Relaxed structures from a DFT study of MoO(OH)Cl adsorbed on Mo/N-terminated β-Mo2N(001)

They can include metastable forms and reference structures, such as a clean host or a free molecule. Learned potentials proposed many of the starting structures, and made any amorphous part.

A slab (ClHMo73N36O2), relaxed in rev-vdW-DF2 with the first 72 atoms held:
113
Lattice="12.0037 0 0 -3.0009 9.0027 0 0 0 27.5" pbc="T T F"
Mo 1.511 1.5 6
Mo 7.512 1.5 6
Mo -1.49 4.501 6
Mo 4.511 4.501 6
Mo 1.51 7.502 6
Mo 7.512 7.502 6
N 0.01 0 6.094
N 6.012 0 6.094
N 3.011 3.001 6.094
N 9.013 3.001 6.094
N 0.01 6.002 6.094
N 6.012 6.002 6.094
Mo 4.511 1.5 6.189
Mo 10.513 1.5 6.189
Mo 1.511 4.501 6.189
Mo 7.512 4.501 6.189
Mo -1.49 7.502 6.189
Mo 4.511 7.502 6.189
Mo 3.011 0 7.997
Mo 9.013 0 7.997
Mo 0.01 3.001 7.997
Mo 6.012 3.001 7.997
Mo 3.011 6.002 7.997
Mo 9.013 6.002 7.997
N 1.511 1.5 8.091
N 7.512 1.5 8.091
N -1.49 4.501 8.091
N 4.511 4.501 8.091
N 1.51 7.502 8.091
N 7.512 7.502 8.091
Mo 0.01 0 8.185
Mo 6.012 0 8.185
Mo 3.011 3.001 8.185
Mo 9.013 3.001 8.185
Mo 0.01 6.002 8.185
Mo 6.012 6.002 8.185
Mo 4.511 1.5 9.993
Mo 10.513 1.5 9.993
Mo 1.511 4.501 9.993
Mo 7.512 4.501 9.993
Mo -1.49 7.502 9.993
Mo 4.511 7.502 9.993
N 3.011 0 10.088
N 9.013 0 10.088
N 0.01 3.001 10.088
N 6.012 3.001 10.088
N 3.011 6.002 10.088
N 9.013 6.002 10.088
Mo 1.511 1.5 10.182
Mo 7.512 1.5 10.182
Mo -1.49 4.501 10.182
Mo 4.511 4.501 10.182
Mo 1.51 7.502 10.182
Mo 7.512 7.502 10.182
Mo 0.01 0 11.99
Mo 6.012 0 11.99
Mo 3.011 3.001 11.99
Mo 9.013 3.001 11.99
Mo 0.01 6.002 11.99
Mo 6.012 6.002 11.99
N 4.511 1.5 12.084
N 10.513 1.5 12.084
N 1.511 4.501 12.084
N 7.512 4.501 12.084
N -1.49 7.502 12.084
N 4.511 7.502 12.084
Mo 3.011 0 12.178
Mo 9.013 0 12.178
Mo 0.01 3.001 12.178
Mo 6.012 3.001 12.178
Mo 3.011 6.002 12.178
Mo 9.013 6.002 12.178
N 6.013 0.009 14.027
N 6.018 5.993 14.023
N -2.99 8.999 14.049
Mo 7.482 1.503 14.12
N 2.998 3.011 14.056
N 9.027 2.99 14.051
N 0.018 6.003 14.057
Mo 7.523 7.475 14.066
Mo 1.49 1.509 14.162
Mo 10.574 1.556 14.235
Mo -1.478 4.495 14.164
Mo 4.522 4.532 14.152
Mo 1.543 7.512 14.152
Mo 4.515 1.527 14.257
Mo 1.486 4.486 14.262
Mo 7.517 4.483 14.255
Mo -1.498 7.492 14.26
Mo 4.501 7.483 14.265
Mo 0.051 0.028 16.048
Mo 2.98 0.001 15.965
Mo -0.001 2.998 15.98
Mo 3.026 2.964 16.044
Mo 6.015 2.994 15.977
Mo 9.028 3.029 16.044
Mo 9.007 6.01 15.97
Mo -0.033 6.012 16.051
Mo 3.014 6.031 16.107
Mo 5.964 5.991 16.14
Mo 5.948 8.921 16.114
Mo 3.042 8.974 16.12
N 7.568 7.506 16.183
N 7.522 1.563 16.252
N 4.499 4.447 16.277
N 1.444 7.536 16.255
N 1.507 1.529 16.359
N -1.482 4.502 16.354
Mo 4.753 7.655 17.886
O 5.906 6.262 18.139
O 3.205 8.961 18.245
Cl 2.721 5.861 18.541
H 2.435 8.636 18.747

A slab (ClHMo73N36O2), relaxed in rev-vdW-DF2 with the first 72 atoms held:
113
Lattice="12.0037 0 0 -3.0009 9.0027 0 0 0 27.5" pbc="T T F"
Mo 1.511 1.5 6
Mo 7.512 1.5 6
Mo -1.49 4.501 6
Mo 4.511 4.501 6
Mo 1.51 7.502 6
Mo 7.512 7.502 6
N 0.01 0 6.094
N 6.012 0 6.094
N 3.011 3.001 6.094
N 9.013 3.001 6.094
N 0.01 6.002 6.094
N 6.012 6.002 6.094
Mo 4.511 1.5 6.189
Mo 10.513 1.5 6.189
Mo 1.511 4.501 6.189
Mo 7.512 4.501 6.189
Mo -1.49 7.502 6.189
Mo 4.511 7.502 6.189
Mo 3.011 0 7.997
Mo 9.013 0 7.997
Mo 0.01 3.001 7.997
Mo 6.012 3.001 7.997
Mo 3.011 6.002 7.997
Mo 9.013 6.002 7.997
N 1.511 1.5 8.091
N 7.512 1.5 8.091
N -1.49 4.501 8.091
N 4.511 4.501 8.091
N 1.51 7.502 8.091
N 7.512 7.502 8.091
Mo 0.01 0 8.185
Mo 6.012 0 8.185
Mo 3.011 3.001 8.185
Mo 9.013 3.001 8.185
Mo 0.01 6.002 8.185
Mo 6.012 6.002 8.185
Mo 4.511 1.5 9.993
Mo 10.513 1.5 9.993
Mo 1.511 4.501 9.993
Mo 7.512 4.501 9.993
Mo -1.49 7.502 9.993
Mo 4.511 7.502 9.993
N 3.011 0 10.088
N 9.013 0 10.088
N 0.01 3.001 10.088
N 6.012 3.001 10.088
N 3.011 6.002 10.088
N 9.013 6.002 10.088
Mo 1.511 1.5 10.182
Mo 7.512 1.5 10.182
Mo -1.49 4.501 10.182
Mo 4.511 4.501 10.182
Mo 1.51 7.502 10.182
Mo 7.512 7.502 10.182
Mo 0.01 0 11.99
Mo 6.012 0 11.99
Mo 3.011 3.001 11.99
Mo 9.013 3.001 11.99
Mo 0.01 6.002 11.99
Mo 6.012 6.002 11.99
N 4.511 1.5 12.084
N 10.513 1.5 12.084
N 1.511 4.501 12.084
N 7.512 4.501 12.084
N -1.49 7.502 12.084
N 4.511 7.502 12.084
Mo 3.011 0 12.178
Mo 9.013 0 12.178
Mo 0.01 3.001 12.178
Mo 6.012 3.001 12.178
Mo 3.011 6.002 12.178
Mo 9.013 6.002 12.178
N 5.999 0.02 14.048
N 9.017 2.997 14.043
Mo 7.528 1.514 14.145
N 3.01 3.004 14.053
Mo 4.513 4.526 14.138
Mo 10.495 4.491 14.148
N 0.014 6 14.056
N 6.002 6.008 14.05
Mo 7.517 7.473 14.126
N -2.977 8.993 14.052
Mo 1.516 1.494 14.162
Mo 4.463 1.465 14.246
Mo 7.538 4.522 14.232
Mo 1.5 7.511 14.157
Mo 4.501 7.522 14.246
Mo 10.514 1.48 14.252
Mo 1.513 4.504 14.265
Mo -1.46 7.524 14.251
Mo 0.02 0.026 16.047
Mo 3.007 0.002 15.981
Mo 0.013 2.999 15.973
Mo 2.984 2.989 16.046
Mo 8.951 5.929 16.049
Mo 2.992 6.003 15.973
Mo 3.004 8.979 16.039
Mo 6.019 8.993 15.959
Mo 6.033 3.028 16.071
Mo 8.988 3.071 16.131
Mo 0.026 6.019 16.053
Mo 6.077 5.987 16.119
N 4.444 4.532 16.245
N 7.547 7.543 16.243
N 7.54 1.441 16.258
N -1.429 4.508 16.269
N 1.498 7.52 16.347
N 1.517 1.497 16.351
O 6.112 3.09 18.083
Mo 7.379 4.37 18.064
O 9.014 3.194 18.261
Cl 6.063 6.262 18.648
H 8.88 2.383 18.789

A slab (ClHMo73N36O2), relaxed in rev-vdW-DF2 with the first 72 atoms held:
113
Lattice="12.0037 0 0 -3.0009 9.0027 0 0 0 27.5" pbc="T T F"
Mo 1.511 1.5 6
Mo 7.512 1.5 6
Mo -1.49 4.501 6
Mo 4.511 4.501 6
Mo 1.51 7.502 6
Mo 7.512 7.502 6
N 0.01 0 6.094
N 6.012 0 6.094
N 3.011 3.001 6.094
N 9.013 3.001 6.094
N 0.01 6.002 6.094
N 6.012 6.002 6.094
Mo 4.511 1.5 6.189
Mo 10.513 1.5 6.189
Mo 1.511 4.501 6.189
Mo 7.512 4.501 6.189
Mo -1.49 7.502 6.189
Mo 4.511 7.502 6.189
Mo 3.011 0 7.997
Mo 9.013 0 7.997
Mo 0.01 3.001 7.997
Mo 6.012 3.001 7.997
Mo 3.011 6.002 7.997
Mo 9.013 6.002 7.997
N 1.511 1.5 8.091
N 7.512 1.5 8.091
N -1.49 4.501 8.091
N 4.511 4.501 8.091
N 1.51 7.502 8.091
N 7.512 7.502 8.091
Mo 0.01 0 8.185
Mo 6.012 0 8.185
Mo 3.011 3.001 8.185
Mo 9.013 3.001 8.185
Mo 0.01 6.002 8.185
Mo 6.012 6.002 8.185
Mo 4.511 1.5 9.993
Mo 10.513 1.5 9.993
Mo 1.511 4.501 9.993
Mo 7.512 4.501 9.993
Mo -1.49 7.502 9.993
Mo 4.511 7.502 9.993
N 3.011 0 10.088
N 9.013 0 10.088
N 0.01 3.001 10.088
N 6.012 3.001 10.088
N 3.011 6.002 10.088
N 9.013 6.002 10.088
Mo 1.511 1.5 10.182
Mo 7.512 1.5 10.182
Mo -1.49 4.501 10.182
Mo 4.511 4.501 10.182
Mo 1.51 7.502 10.182
Mo 7.512 7.502 10.182
Mo 0.01 0 11.99
Mo 6.012 0 11.99
Mo 3.011 3.001 11.99
Mo 9.013 3.001 11.99
Mo 0.01 6.002 11.99
Mo 6.012 6.002 11.99
N 4.511 1.5 12.084
N 10.513 1.5 12.084
N 1.511 4.501 12.084
N 7.512 4.501 12.084
N -1.49 7.502 12.084
N 4.511 7.502 12.084
Mo 3.011 0 12.178
Mo 9.013 0 12.178
Mo 0.01 3.001 12.178
Mo 6.012 3.001 12.178
Mo 3.011 6.002 12.178
Mo 9.013 6.002 12.178
N 3.017 2.994 14.043
N 0.002 6.013 14.049
N 3.027 8.988 14.047
N -0.004 0.023 14.051
N 9.014 3.007 14.053
Mo -1.48 4.52 14.133
Mo 4.511 4.468 14.129
N 6.014 6.001 14.051
Mo 1.487 7.492 14.118
Mo 1.534 1.519 14.163
Mo 4.504 1.476 14.248
Mo 7.531 1.487 14.153
Mo 1.512 4.498 14.246
Mo 4.562 7.544 14.247
Mo 7.507 7.504 14.161
Mo 10.469 1.472 14.257
Mo 7.518 4.513 14.26
Mo -1.501 7.531 14.251
Mo 3.017 0.007 15.976
Mo 6.002 0.051 16.034
Mo 6.013 3.002 15.973
Mo 8.94 2.981 16.046
Mo 3.023 6.001 16.049
Mo 6.034 6.009 16.043
Mo 9.013 5.997 15.979
Mo 6.014 9 15.978
Mo 8.999 8.978 16.038
Mo 0.001 3.012 16.052
Mo 2.917 3.054 16.145
Mo 0.058 5.958 16.132
N 10.442 4.487 16.228
N 1.513 7.557 16.23
N 1.507 1.435 16.3
N 4.574 4.463 16.252
N 7.509 1.477 16.353
N 7.504 7.506 16.35
Mo 1.606 4.509 17.814
O 2.862 5.806 18.054
O 0.137 3.109 18.177
Cl -0.432 6.265 18.55
H -0.673 3.422 18.623

A slab (ClHMo73N36O2), relaxed in rev-vdW-DF2 with the first 72 atoms held:
113
Lattice="12.0037 0 0 -3.0009 9.0027 0 0 0 27.5" pbc="T T F"
Mo 1.511 1.5 6
Mo 7.512 1.5 6
Mo -1.49 4.501 6
Mo 4.511 4.501 6
Mo 1.51 7.502 6
Mo 7.512 7.502 6
N 0.01 0 6.094
N 6.012 0 6.094
N 3.011 3.001 6.094
N 9.013 3.001 6.094
N 0.01 6.002 6.094
N 6.012 6.002 6.094
Mo 4.511 1.5 6.189
Mo 10.513 1.5 6.189
Mo 1.511 4.501 6.189
Mo 7.512 4.501 6.189
Mo -1.49 7.502 6.189
Mo 4.511 7.502 6.189
Mo 3.011 0 7.997
Mo 9.013 0 7.997
Mo 0.01 3.001 7.997
Mo 6.012 3.001 7.997
Mo 3.011 6.002 7.997
Mo 9.013 6.002 7.997
N 1.511 1.5 8.091
N 7.512 1.5 8.091
N -1.49 4.501 8.091
N 4.511 4.501 8.091
N 1.51 7.502 8.091
N 7.512 7.502 8.091
Mo 0.01 0 8.185
Mo 6.012 0 8.185
Mo 3.011 3.001 8.185
Mo 9.013 3.001 8.185
Mo 0.01 6.002 8.185
Mo 6.012 6.002 8.185
Mo 4.511 1.5 9.993
Mo 10.513 1.5 9.993
Mo 1.511 4.501 9.993
Mo 7.512 4.501 9.993
Mo -1.49 7.502 9.993
Mo 4.511 7.502 9.993
N 3.011 0 10.088
N 9.013 0 10.088
N 0.01 3.001 10.088
N 6.012 3.001 10.088
N 3.011 6.002 10.088
N 9.013 6.002 10.088
Mo 1.511 1.5 10.182
Mo 7.512 1.5 10.182
Mo -1.49 4.501 10.182
Mo 4.511 4.501 10.182
Mo 1.51 7.502 10.182
Mo 7.512 7.502 10.182
Mo 0.01 0 11.99
Mo 6.012 0 11.99
Mo 3.011 3.001 11.99
Mo 9.013 3.001 11.99
Mo 0.01 6.002 11.99
Mo 6.012 6.002 11.99
N 4.511 1.5 12.084
N 10.513 1.5 12.084
N 1.511 4.501 12.084
N 7.512 4.501 12.084
N -1.49 7.502 12.084
N 4.511 7.502 12.084
Mo 3.011 0 12.178
Mo 9.013 0 12.178
Mo 0.01 3.001 12.178
Mo 6.012 3.001 12.178
Mo 3.011 6.002 12.178
Mo 9.013 6.002 12.178
N 3.017 2.992 14.035
N 0.01 6.005 14.029
N 3.027 8.989 14.043
N 0.001 0.004 14.059
N 9.012 2.999 14.062
Mo 4.519 4.47 14.098
N 6.014 5.996 14.053
Mo 1.491 7.512 14.074
Mo 1.518 1.528 14.154
Mo 7.528 1.482 14.16
Mo -1.468 4.512 14.164
Mo 1.478 4.472 14.249
Mo 7.505 7.505 14.168
Mo 4.583 7.557 14.232
Mo 4.514 1.485 14.261
Mo 10.492 1.478 14.259
Mo 7.508 4.492 14.265
Mo -1.474 7.504 14.262
Mo 6.036 0.036 16.037
Mo 0.046 3.035 16.024
Mo 6.024 2.999 15.968
Mo 9 5.995 15.972
Mo -2.976 8.974 16.048
Mo 0.022 8.999 15.961
Mo 6.02 8.994 15.986
Mo 2.928 3.026 16.139
Mo 8.998 2.997 16.055
Mo 2.945 5.937 16.095
Mo 6.049 6.02 16.051
N 4.586 4.481 16.217
Mo 0.02 5.933 16.15
N 1.512 7.559 16.188
N 1.486 1.468 16.285
N 7.541 1.489 16.35
N 10.467 4.489 16.299
N 7.524 7.512 16.357
Mo 1.916 4.883 18.019
O 0.312 5.746 18.136
O 2.879 3.051 18.228
H 3.687 3.116 18.773
Cl 3.286 5.503 19.808

A slab (ClHMo73N36O2), relaxed in rev-vdW-DF2 with the first 72 atoms held:
113
Lattice="12.0037 0 0 -3.0009 9.0027 0 0 0 27.5" pbc="T T F"
Mo 1.511 1.5 6
Mo 7.512 1.5 6
Mo -1.49 4.501 6
Mo 4.511 4.501 6
Mo 1.51 7.502 6
Mo 7.512 7.502 6
N 0.01 0 6.094
N 6.012 0 6.094
N 3.011 3.001 6.094
N 9.013 3.001 6.094
N 0.01 6.002 6.094
N 6.012 6.002 6.094
Mo 4.511 1.5 6.189
Mo 10.513 1.5 6.189
Mo 1.511 4.501 6.189
Mo 7.512 4.501 6.189
Mo -1.49 7.502 6.189
Mo 4.511 7.502 6.189
Mo 3.011 0 7.997
Mo 9.013 0 7.997
Mo 0.01 3.001 7.997
Mo 6.012 3.001 7.997
Mo 3.011 6.002 7.997
Mo 9.013 6.002 7.997
N 1.511 1.5 8.091
N 7.512 1.5 8.091
N -1.49 4.501 8.091
N 4.511 4.501 8.091
N 1.51 7.502 8.091
N 7.512 7.502 8.091
Mo 0.01 0 8.185
Mo 6.012 0 8.185
Mo 3.011 3.001 8.185
Mo 9.013 3.001 8.185
Mo 0.01 6.002 8.185
Mo 6.012 6.002 8.185
Mo 4.511 1.5 9.993
Mo 10.513 1.5 9.993
Mo 1.511 4.501 9.993
Mo 7.512 4.501 9.993
Mo -1.49 7.502 9.993
Mo 4.511 7.502 9.993
N 3.011 0 10.088
N 9.013 0 10.088
N 0.01 3.001 10.088
N 6.012 3.001 10.088
N 3.011 6.002 10.088
N 9.013 6.002 10.088
Mo 1.511 1.5 10.182
Mo 7.512 1.5 10.182
Mo -1.49 4.501 10.182
Mo 4.511 4.501 10.182
Mo 1.51 7.502 10.182
Mo 7.512 7.502 10.182
Mo 0.01 0 11.99
Mo 6.012 0 11.99
Mo 3.011 3.001 11.99
Mo 9.013 3.001 11.99
Mo 0.01 6.002 11.99
Mo 6.012 6.002 11.99
N 4.511 1.5 12.084
N 10.513 1.5 12.084
N 1.511 4.501 12.084
N 7.512 4.501 12.084
N -1.49 7.502 12.084
N 4.511 7.502 12.084
Mo 3.011 0 12.178
Mo 9.013 0 12.178
Mo 0.01 3.001 12.178
Mo 6.012 3.001 12.178
Mo 3.011 6.002 12.178
Mo 9.013 6.002 12.178
N 3.001 3 14.05
N -0.007 6.019 14.046
N 6.02 5.977 14.047
Mo 1.514 1.529 14.135
N 9.01 2.996 14.056
Mo 4.507 4.474 14.138
Mo 1.542 7.509 14.133
N -3 9.002 14.053
N 3.018 8.996 14.052
Mo 4.514 1.51 14.25
Mo 7.5 1.479 14.154
Mo 1.504 4.525 14.248
Mo 10.497 4.51 14.158
Mo -1.549 7.461 14.243
Mo 4.513 7.49 14.249
Mo 7.515 7.488 14.155
Mo 10.514 1.502 14.258
Mo 7.546 4.525 14.259
Mo 9.018 0.001 15.981
Mo -0.006 2.998 15.968
Mo 9.053 3.011 16.046
Mo 0.015 5.973 16.032
Mo 3.01 6.014 15.965
Mo 9.016 6.005 15.975
Mo 6.022 6.063 16.04
Mo 0.009 8.98 16.036
Mo 8.98 9 16.044
Mo 5.962 0.096 16.125
Mo 6.021 2.991 16.067
Mo 3.083 2.944 16.155
N 4.529 4.566 16.238
N 1.439 1.532 16.255
N 7.579 1.483 16.274
N 1.53 7.453 16.259
N -1.495 4.522 16.352
N 7.531 7.503 16.351
Mo 4.347 1.41 17.898
O 3.16 0.064 18.068
O 3.211 3.117 18.259
Cl 6.162 2.969 18.572
H 3.683 3.923 18.557
